Relaxed surfaces of Mo3Zn (Pm-3n)

Miller indices refer to the conventional cell with roughly a = 5.0 Å. A slab's termination, or an adsorbate's site, needn't be the most stable one. Unless it was free, the lattice is the bulk crystal's, which may come from another functional.

A (100) slab (36 Mo and 12 Zn atoms), relaxed in r2SCAN:
48
Lattice="6.9711 0 0 0 6.9711 0 0 0 29.368" pbc="T T F"
Mo 1.743 1.743 7.462
Zn 6.903 3.554 8.376
Zn 3.554 6.903 8.376
Mo 6.168 0.947 8.692
Mo 4.289 2.539 8.692
Mo 2.539 4.289 8.692
Mo 0.947 6.168 8.692
Mo 1.743 1.743 9.746
Mo 5.228 5.228 9.7
Mo 4.346 0.858 10.96
Mo 6.111 2.628 10.96
Mo 0.858 4.346 10.96
Mo 2.628 6.111 10.96
Zn 0.002 0.002 11.058
Zn 3.483 3.483 11.058
Mo 5.228 5.228 12.163
Mo 1.743 1.743 12.269
Zn 6.965 3.492 13.441
Zn 3.492 6.965 13.441
Mo 6.094 0.872 13.467
Mo 4.362 2.614 13.467
Mo 2.614 4.362 13.467
Mo 0.872 6.094 13.467
Mo 1.743 1.743 14.683
Mo 5.228 5.228 14.685
Zn 0.006 0.006 15.927
Mo 4.358 0.877 15.901
Mo 6.099 2.609 15.901
Zn 3.479 3.479 15.927
Mo 0.877 4.358 15.901
Mo 2.609 6.099 15.901
Mo 5.228 5.228 17.099
Mo 1.743 1.743 17.205
Zn 6.969 3.488 18.31
Zn 3.488 6.969 18.31
Mo 6.114 0.86 18.408
Mo 4.343 2.625 18.408
Mo 2.625 4.343 18.408
Mo 0.86 6.114 18.408
Mo 5.228 5.228 19.622
Mo 1.743 1.743 19.668
Mo 4.432 0.803 20.676
Mo 6.024 2.683 20.676
Mo 0.803 4.432 20.676
Mo 2.683 6.024 20.676
Zn 0.069 0.069 20.992
Zn 3.417 3.417 20.992
Mo 5.228 5.228 21.906

A (100) slab (18 Mo and 6 Zn atoms), relaxed in r2SCAN with the first 8 atoms held:
24
Lattice="4.9293 0 0 0 4.9293 0 0 0 28.1356" pbc="T T F"
Zn 0 0 12.219
Mo 2.465 1.232 12.219
Mo 2.465 3.697 12.219
Mo 0 2.465 13.452
Mo 1.232 0 14.684
Mo 3.697 0 14.684
Zn 2.465 2.465 14.684
Mo 0 2.465 15.916
Zn 0 0 7.196
Mo 2.465 1.263 7.476
Mo 2.465 3.666 7.476
Mo 0 2.465 8.465
Mo 1.204 0 9.734
Mo 3.725 0 9.734
Zn 2.465 2.465 9.828
Mo 0 2.465 10.955
Zn 0 0 17.131
Mo 2.465 1.246 17.177
Mo 2.465 3.683 17.177
Mo 0 2.465 18.435
Mo 1.227 0 19.553
Mo 3.703 0 19.553
Zn 2.465 2.465 19.711
Mo 0 2.465 20.723

A (211) slab (36 Mo and 12 Zn atoms), relaxed in r2SCAN:
48
Lattice="6.9711 0 0 0 8.5378 0 0 0 25.6481" pbc="T T F"
Mo 2.482 3.593 7.581
Mo 4.489 7.862 7.581
Zn 6.894 2.706 7.702
Zn 0.077 6.975 7.702
Mo 1.785 0.545 7.929
Mo 5.186 4.814 7.929
Mo 4.196 2.205 8.376
Mo 2.775 6.474 8.376
Mo 6.087 0.658 9.212
Mo 0.884 4.927 9.212
Mo 1.722 2.142 9.749
Mo 5.249 6.411 9.749
Zn 3.506 0.025 9.937
Zn 3.466 4.294 9.937
Mo 6.089 3.571 10.269
Mo 0.882 7.84 10.269
Mo 4.355 2.135 11.335
Mo 2.616 6.403 11.335
Zn 6.957 1.398 11.775
Zn 0.014 5.667 11.775
Mo 1.716 3.518 11.865
Mo 5.255 7.787 11.865
Mo 2.595 0.749 12.351
Mo 4.376 5.018 12.351
Mo 6.081 3.52 13.297
Mo 0.89 7.789 13.297
Mo 5.201 0.751 13.783
Mo 1.77 5.02 13.783
Zn 3.472 2.871 13.873
Zn 3.5 7.14 13.873
Mo 0.869 2.134 14.313
Mo 6.102 6.403 14.313
Mo 2.603 0.698 15.379
Mo 4.368 4.967 15.379
Zn 0.02 4.244 15.711
Zn 6.951 8.513 15.711
Mo 5.208 2.127 15.899
Mo 1.763 6.396 15.899
Mo 2.602 3.611 16.436
Mo 4.369 7.88 16.436
Mo 0.711 2.063 17.272
Mo 6.26 6.332 17.272
Mo 5.27 3.724 17.719
Mo 1.701 7.993 17.719
Zn 3.408 1.563 17.947
Zn 3.563 5.831 17.947
Mo 5.968 0.676 18.067
Mo 1.004 4.945 18.067

A (111) slab (48 Mo and 16 Zn atoms), relaxed in r2SCAN:
64
Lattice="6.9711 0 0 0 12.0743 0 0 0 25.9638" pbc="T T F"
Zn 0.005 0 7.415
Mo 2.848 0.475 8.23
Mo 5.14 2.216 8.235
Mo 2.478 3.375 8.235
Mo 6.313 6.51 8.24
Mo 1.669 8.257 8.244
Mo 5.963 9.362 8.238
Zn 6.961 4.033 8.718
Zn 3.497 10.057 8.739
Mo 5.19 0.088 9.365
Mo 0.979 1.519 9.362
Mo 4.259 4.479 9.358
Mo 1.729 6.142 9.357
Mo 4.449 7.485 9.353
Mo 0.826 10.472 9.361
Zn 3.484 2.027 10.297
Zn 0.002 8.037 10.299
Mo 6.103 2.501 10.859
Mo 1.739 4.042 10.868
Mo 6.074 5.525 10.871
Mo 2.626 8.533 10.867
Mo 5.256 10.073 10.861
Mo 2.602 11.588 10.856
Zn 0.006 0.003 11.538
Zn 3.479 6.036 11.56
Mo 4.375 0.469 12.277
Mo 1.711 2.02 12.284
Mo 4.376 3.555 12.275
Mo 0.883 6.501 12.27
Mo 5.183 8.053 12.264
Mo 0.901 9.588 12.273
Zn 6.967 4.02 12.988
Zn 3.49 10.067 12.975
Mo 6.081 1.543 13.687
Mo 2.585 4.499 13.691
Mo 5.274 6.033 13.7
Mo 2.603 7.586 13.693
Mo 6.081 10.532 13.689
Mo 1.775 12.066 13.68
Zn 3.48 2.01 14.426
Zn 0.006 8.051 14.403
Mo 0.883 2.498 15.108
Mo 5.201 4.013 15.102
Mo 0.86 5.554 15.097
Mo 4.383 8.562 15.093
Mo 1.746 10.045 15.096
Mo 4.354 11.585 15.105
Zn 3.484 6.05 15.665
Zn 0.001 12.06 15.667
Mo 2.507 0.494 16.602
Mo 5.267 1.924 16.598
Mo 2.659 3.615 16.603
Mo 6.008 6.601 16.611
Mo 1.756 7.945 16.607
Mo 6.198 9.607 16.606
Zn 6.96 4.03 17.225
Zn 3.495 10.054 17.246
Mo 0.638 1.537 17.734
Mo 4.494 4.725 17.726
Mo 1.816 5.829 17.719
Mo 4.144 7.577 17.723
Mo 1.007 10.712 17.729
Mo 5.317 11.871 17.729
Zn 3.48 2.012 18.549

A (110) slab (18 Mo and 6 Zn atoms), relaxed in r2SCAN with the first 8 atoms held:
24
Lattice="4.9293 0 0 0 6.9711 0 0 0 24.1653" pbc="T T F"
Zn 2.465 0 10.776
Zn 0 3.486 10.776
Mo 2.465 4.357 11.647
Mo 0 6.1 11.647
Mo 1.232 1.743 12.518
Mo 3.697 1.743 12.518
Mo 0 4.357 13.39
Mo 2.465 6.1 13.39
Zn 0 0.035 7.331
Zn 2.465 3.451 7.331
Mo 2.465 0.817 8.216
Mo 0 2.668 8.216
Mo 1.232 5.228 9.093
Mo 3.697 5.228 9.093
Mo 0 0.914 9.857
Mo 2.465 2.572 9.857
Zn 0 0.034 14.213
Zn 2.465 3.452 14.213
Mo 2.465 0.888 15.287
Mo 0 2.598 15.287
Mo 1.232 5.228 15.851
Mo 3.697 5.228 15.851
Mo 0 0.749 16.767
Mo 2.465 2.737 16.767

A (210) slab (60 Mo and 20 Zn atoms), relaxed in r2SCAN:
80
Lattice="4.9293 0 0 0 22.0446 0 0 0 25.6023" pbc="T T F"
Zn 0 22.002 7.381
Mo 0 15.538 8.048
Mo 0 4.496 8.055
Zn 2.465 14.263 8.143
Zn 2.465 3.211 8.192
Mo 2.465 0.405 8.47
Mo 2.465 5.922 8.491
Mo 2.465 11.463 8.489
Mo 2.465 16.973 8.491
Mo 1.288 8.821 8.583
Mo 3.641 8.821 8.583
Mo 1.276 19.886 8.55
Mo 3.653 19.886 8.55
Mo 0 2.257 8.957
Mo 0 13.361 8.986
Zn 0 6.649 9.502
Zn 0 17.696 9.501
Mo 0 11.025 9.864
Mo 0 0.017 10.057
Mo 2.465 1.681 10.541
Mo 2.465 12.709 10.502
Mo 1.245 4.409 10.56
Mo 3.684 4.409 10.56
Mo 2.465 7.148 10.611
Mo 1.245 15.444 10.56
Mo 3.685 15.444 10.56
Mo 2.465 18.177 10.611
Zn 2.465 9.957 10.687
Zn 2.465 20.957 10.693
Mo 0 8.832 11.131
Mo 0 19.851 11.175
Zn 0 2.215 11.704
Zn 0 13.213 11.677
Mo 0 6.615 12.267
Mo 0 17.632 12.271
Mo 1.215 0 12.798
Mo 3.714 0 12.798
Mo 2.465 2.744 12.785
Zn 2.465 5.511 12.801
Mo 2.465 8.278 12.817
Mo 1.215 11.023 12.805
Mo 3.714 11.023 12.805
Mo 2.465 13.78 12.777
Zn 2.465 16.533 12.801
Mo 2.465 19.287 12.826
Mo 0 4.407 13.336
Mo 0 15.435 13.331
Zn 0 8.808 13.898
Zn 0 19.854 13.925
Mo 0 13.216 14.427
Mo 0 2.19 14.471
Zn 2.465 1.065 14.915
Zn 2.465 12.109 14.909
Mo 2.465 3.874 14.991
Mo 1.245 6.613 15.042
Mo 3.684 6.613 15.042
Mo 2.465 14.89 14.991
Mo 1.245 17.623 15.043
Mo 3.685 17.623 15.043
Mo 2.465 9.341 15.061
Mo 2.465 20.358 15.1
Mo 0 11.005 15.545
Mo 0 22.042 15.738
Zn 0 4.374 16.1
Zn 0 15.371 16.101
Mo 0 8.766 16.645
Mo 0 19.706 16.617
Mo 1.288 2.201 17.019
Mo 3.641 2.201 17.019
Mo 2.465 5.1 17.111
Mo 2.465 10.618 17.132
Mo 1.276 13.181 17.052
Mo 3.653 13.181 17.052
Mo 2.465 16.094 17.112
Mo 2.465 21.604 17.113
Zn 2.465 7.811 17.41
Mo 0 6.526 17.547
Zn 2.465 18.803 17.459
Mo 0 17.528 17.555
Zn 0 11.065 18.222

A (221) slab (84 Mo and 28 Zn atoms), relaxed in r2SCAN:
112
Lattice="11.0223 0 0 -4.4089 13.2268 0 0 0 26.0818" pbc="T T F"
Zn -1.038 7.11 7.317
Mo 7.852 5.565 7.557
Mo 5.798 12.296 7.593
Mo 7.706 0.654 8.032
Mo 5.467 7.293 8.041
Zn 2.298 4.383 8.086
Zn 0.144 10.989 8.092
Mo -0.456 4.455 8.204
Mo -2.563 10.991 8.248
Mo 5.26 4.306 8.334
Mo 3.102 10.991 8.313
Mo 9.825 1.457 8.632
Mo 7.617 8.054 8.609
Mo 3.223 0.133 8.916
Zn 5.463 1.754 8.931
Mo 7.733 3.57 8.89
Mo 1.063 6.798 8.921
Zn 3.251 8.423 8.92
Mo 5.523 10.199 8.866
Mo 1.048 2.2 9.442
Mo -1.162 8.824 9.434
Mo -1.64 5.872 9.732
Mo 3.925 5.85 9.674
Mo 1.728 12.445 9.705
Mo -3.795 12.498 9.687
Zn 6.664 5.887 9.928
Zn 4.495 12.504 9.936
Mo 3.263 2.901 10.105
Mo 1.079 9.516 10.142
Mo 1.091 4.991 10.49
Mo -1.089 11.598 10.514
Mo 7.713 1.662 10.594
Zn 9.906 3.332 10.628
Mo 5.504 8.287 10.589
Zn 7.692 9.954 10.631
Mo 5.511 3.673 10.966
Mo 3.315 10.301 10.97
Zn 2.224 0.721 11.419
Mo 4.97 0.701 11.393
Mo 10.506 0.77 11.435
Zn 0.015 7.336 11.404
Mo 2.773 7.322 11.393
Mo 8.285 7.391 11.427
Mo 7.726 4.379 11.858
Mo 5.527 10.991 11.873
Mo 1.119 3.109 12.215
Zn 3.309 4.756 12.175
Mo 5.47 6.443 12.239
Mo -1.09 9.723 12.232
Zn 1.112 11.369 12.198
Mo 3.275 13.053 12.249
Mo -1.113 5.179 12.655
Mo -3.318 11.786 12.669
Mo 3.858 2.213 13.006
Zn 6.613 2.204 13.041
Mo 1.664 8.82 13.009
Zn 4.409 8.818 13.041
Mo 9.369 2.196 13.076
Mo 7.154 8.816 13.073
Mo 1.113 5.849 13.412
Mo -1.091 12.457 13.427
Mo 5.542 4.583 13.833
Mo -1.114 7.913 13.849
Mo 3.348 11.193 13.843
Mo 1.086 1.3 13.866
Zn 7.706 6.267 13.884
Zn 5.509 12.88 13.907
Mo 5.501 0.03 14.223
Mo 3.291 6.644 14.209
Mo 2.721 3.639 14.647
Zn -0.02 3.688 14.663
Mo 8.257 3.707 14.689
Mo 0.533 10.244 14.655
Zn -2.219 10.3 14.678
Mo 6.045 10.313 14.689
Mo 7.716 0.736 15.116
Mo 5.503 7.334 15.111
Zn 3.321 1.077 15.453
Mo 5.514 2.747 15.487
Zn 1.126 7.681 15.45
Mo 3.313 9.348 15.493
Mo -1.115 6.038 15.568
Mo -3.295 12.644 15.591
Mo 7.739 8.12 15.94
Mo 9.964 1.508 15.977
Zn 4.323 5.131 16.146
Zn 2.154 11.748 16.153
Mo -0.564 11.763 16.35
Mo 1.591 5.138 16.395
Mo 7.09 5.191 16.377
Mo 4.893 11.786 16.408
Mo 1.157 2.209 16.64
Mo -1.042 8.812 16.647
Mo 5.493 0.839 17.192
Zn 7.763 2.655 17.15
Mo -1.018 4.276 17.165
Mo 3.295 7.436 17.216
Zn 5.566 9.213 17.162
Mo -3.267 10.838 17.161
Mo 3.402 2.952 17.449
Mo 1.201 9.582 17.473
Mo 7.967 0.103 17.748
Mo 0.358 6.644 17.833
Mo 5.716 6.645 17.768
Mo -1.749 13.181 17.877
Zn 10.929 0.026 17.996
Mo 5.521 3.755 18.049
Zn 8.674 6.647 17.99
Mo 3.351 10.343 18.041
Mo 3.02 5.339 18.488
Mo 0.966 12.071 18.524
Zn -1.166 10.526 18.764

A (310) slab (84 Mo and 28 Zn atoms), relaxed in r2SCAN:
112
Lattice="4.9293 0 0 0 31.1758 0 0 0 25.4915" pbc="T T F"
Mo 1.273 28.817 7.627
Mo 3.656 28.817 7.627
Mo 2.465 16.152 7.739
Mo 2.465 0.216 7.842
Zn 2.465 3.05 7.827
Zn 2.465 18.759 7.818
Mo 0 4.318 7.9
Mo 0 19.996 7.908
Zn 0 10.789 8.039
Zn 0 26.451 8.109
Mo 2.465 5.696 8.515
Mo 0 17.673 8.485
Mo 0 2.051 8.55
Mo 2.465 21.315 8.572
Mo 1.267 8.555 8.953
Mo 3.662 8.555 8.953
Mo 1.283 24.244 9.091
Mo 3.646 24.244 9.091
Mo 2.465 11.122 9.183
Mo 0 15.275 9.222
Mo 0 30.812 9.158
Mo 2.465 26.902 9.286
Zn 2.465 13.967 9.363
Zn 0 6.262 9.62
Zn 0 21.926 9.657
Zn 2.465 29.652 9.837
Mo 0 12.866 9.907
Mo 2.465 16.758 9.929
Mo 2.465 1.225 9.982
Mo 0 28.458 10.117
Mo 1.245 3.904 10.384
Mo 3.685 3.904 10.384
Mo 1.24 19.53 10.379
Mo 3.689 19.53 10.379
Mo 0 10.512 10.706
Mo 2.465 6.582 10.782
Mo 2.465 22.275 10.836
Mo 0 26.158 10.897
Zn 0 1.548 11.211
Zn 2.465 9.331 11.202
Zn 0 17.167 11.154
Mo 2.465 12.078 11.409
Zn 2.465 25.002 11.381
Mo 0 8.172 11.548
Mo 0 23.783 11.639
Mo 2.465 27.692 11.698
Mo 1.243 14.774 11.797
Mo 3.686 14.774 11.797
Mo 1.216 30.399 12.061
Mo 3.713 30.399 12.061
Mo 2.465 17.591 12.316
Mo 2.465 1.945 12.377
Mo 0 5.838 12.363
Mo 0 21.433 12.393
Zn 0 12.466 12.637
Zn 2.465 4.676 12.746
Zn 2.465 20.264 12.746
Zn 0 28.062 12.855
Mo 0 3.514 13.129
Mo 2.465 7.408 13.114
Mo 0 19.095 13.098
Mo 2.465 22.938 13.176
Mo 1.216 10.129 13.431
Mo 3.713 10.129 13.431
Mo 1.243 25.755 13.695
Mo 3.686 25.755 13.695
Mo 2.465 12.837 13.793
Mo 0 1.181 13.944
Mo 0 16.745 13.852
Zn 2.465 15.526 14.111
Mo 2.465 28.451 14.083
Zn 2.465 0.022 14.29
Zn 0 7.805 14.281
Zn 0 23.362 14.338
Mo 0 14.371 14.594
Mo 2.465 2.77 14.709
Mo 2.465 18.253 14.655
Mo 0 30.016 14.786
Mo 1.245 5.448 15.108
Mo 3.685 5.448 15.108
Mo 1.24 20.999 15.112
Mo 3.689 20.999 15.112
Mo 0 12.071 15.375
Mo 2.465 8.128 15.51
Mo 2.465 23.771 15.563
Mo 0 27.663 15.584
Zn 2.465 10.876 15.654
Zn 0 18.603 15.835
Zn 0 3.091 15.872
Zn 2.465 26.562 16.128
Mo 2.465 13.627 16.205
Mo 0 9.717 16.334
Mo 0 25.253 16.269
Mo 2.465 29.406 16.309
Mo 1.283 16.284 16.401
Mo 3.646 16.284 16.401
Mo 1.267 0.797 16.539
Mo 3.662 0.797 16.539
Mo 0 7.302 16.941
Mo 2.465 19.213 16.919
Mo 2.465 3.657 16.976
Mo 0 22.856 17.006
Zn 0 14.078 17.382
Zn 0 29.74 17.452
Mo 0 5.034 17.592
Mo 2.465 9.136 17.65
Mo 0 20.533 17.583
Zn 2.465 6.303 17.664
Zn 2.465 21.77 17.673
Mo 2.465 24.376 17.752
Mo 1.273 11.712 17.865
Mo 3.656 11.712 17.865

A (321) slab (48 Mo and 16 Zn atoms), relaxed in r2SCAN with the first 24 atoms held:
64
Lattice="8.5378 0 0 2.8459 10.6486 0 0 0 25.1193" pbc="T T F"
Mo 7.826 4.754 10.913
Mo 6.403 7.416 10.913
Mo 2.134 1.141 11.242
Mo 3.557 6.465 11.242
Zn 4.269 9.127 11.242
Zn 8.538 9.127 11.242
Mo 7.826 0.19 11.572
Mo 6.403 2.852 11.572
Mo 4.98 0.951 12.23
Mo 3.557 3.613 12.23
Mo 0.711 2.662 12.56
Zn 1.423 5.324 12.56
Zn 5.692 5.324 12.56
Mo 2.134 7.986 12.56
Mo 7.826 7.036 12.889
Mo 6.403 9.698 12.889
Mo 4.98 7.796 13.548
Mo 3.557 10.458 13.548
Zn 2.846 1.521 13.877
Zn 7.115 1.521 13.877
Mo 7.826 4.183 13.877
Mo 9.249 9.508 13.877
Mo 4.98 3.233 14.206
Mo 3.557 5.895 14.206
Zn 9.807 9.873 7.336
Zn 5.801 10.005 7.34
Mo 7.858 1.748 7.554
Mo 4.966 1.208 7.684
Mo 3.576 3.683 7.897
Mo 2.196 1.84 8.383
Mo 9.089 4.336 8.391
Zn 6.981 6.079 8.531
Mo 6.457 3.271 8.641
Zn 2.819 6.202 8.604
Mo 7.821 8.636 8.684
Mo 4.98 7.962 8.961
Mo 3.554 10.501 8.974
Mo 6.368 0.569 9.577
Mo 10.687 8.622 9.656
Mo 4.957 4.946 9.884
Mo 6.449 10.218 9.917
Zn 4.272 2.274 10.026
Zn 8.557 2.273 10.026
Mo 2.131 4.045 10.199
Mo 9.178 6.663 10.16
Mo 2.175 3.969 14.914
Mo 9.271 6.62 14.892
Zn 2.851 8.394 15.079
Zn 7.09 8.388 15.087
Mo 4.956 0.439 15.314
Mo 6.443 5.699 15.261
Mo 0.708 2.027 15.45
Mo 5.001 10.114 15.667
Mo 7.78 0.142 16.071
Mo 6.488 2.852 16.1
Mo 3.561 2.008 16.415
Zn 4.337 4.621 16.55
Mo 4.894 7.39 16.467
Zn 8.662 4.517 16.564
Mo 9.231 8.762 16.709
Mo 2.293 6.446 16.759
Mo 7.738 7.003 17.196
Mo 6.708 9.759 17.336
Mo 3.555 9.156 17.513
